Hf2Pt3 (Cmcm)

This crystal was derived from Ti2Pt3 (Cmcm; itself a constructed crystal) by replacing Ti by Hf.

We optimised the atoms and lattice with plane-wave r2SCAN in VASP, keeping the symmetry. For comparison we relaxed it with the machine-learned potential PET-MAD-S 1.6 and SOGGA (VASP).

Computing times, on virtual CPUs of a shared AMD EPYC server
Method | k-points | One run
r2SCAN (VASP) | 8×8×8 | 4 min on 6 CPUs
SOGGA (VASP) | 8×8×8 | 4 min on 2 CPUs
PET-MAD-S 1.6 | n/a | under 1 s on 1 CPU
One run is the wall time to compute the 10-atom cell from scratch, at fixed geometry with those k-points, plus any analysis of its bands, orbitals and charges, which differs between methods.

SOGGA is a GGA for solids, which keeps the gradient expansion to second order. The density of states is a broadened average over interpolated bands, and can be 20% or more from the value at the Fermi level itself.

Property | Method and value
Formation energy (eV/atom) | r2SCAN gives −1.214, PET-MAD-S 1.6 gives −1.175, SOGGA gives −1.095
Volume per atom (Å³) | r2SCAN gives 17.52, PET-MAD-S 1.6 gives 17.58, SOGGA gives 17.00
Bulk modulus (GPa) | PET-MAD-S 1.6 gives 155
Density of states at E_F (states/eV per atom) | r2SCAN gives 0.43, SOGGA gives 0.46

It has no band gap in r2SCAN, and the states at the Fermi level are mainly Pt d, Hf d and Pt p.

At 0 K, PET-MAD-S 1.6 finds no imaginary vibration in a supercell of 80 atoms.

The crystal is orthorhombic (Cmcm). Its primitive cell in JSON:
{"lattice_angstrom": [[0.0, -2.4515, -7.3359], [0.0, 2.4515, -7.3359], [4.8713, 0.0, 0.0]], "species": ["Hf", "Hf", "Hf", "Hf", "Pt", "Pt", "Pt", "Pt", "Pt", "Pt"], "fractional": [[0.8705, 0.3508, 0.25], [0.1295, 0.6492, 0.75], [0.3508, 0.8705, 0.75], [0.6492, 0.1295, 0.25], [0.283, 0.717, 0.25], [0.717, 0.283, 0.75], [0.4578, 0.9309, 0.25], [0.5422, 0.0691, 0.75], [0.9309, 0.4578, 0.75], [0.0691, 0.5422, 0.25]]}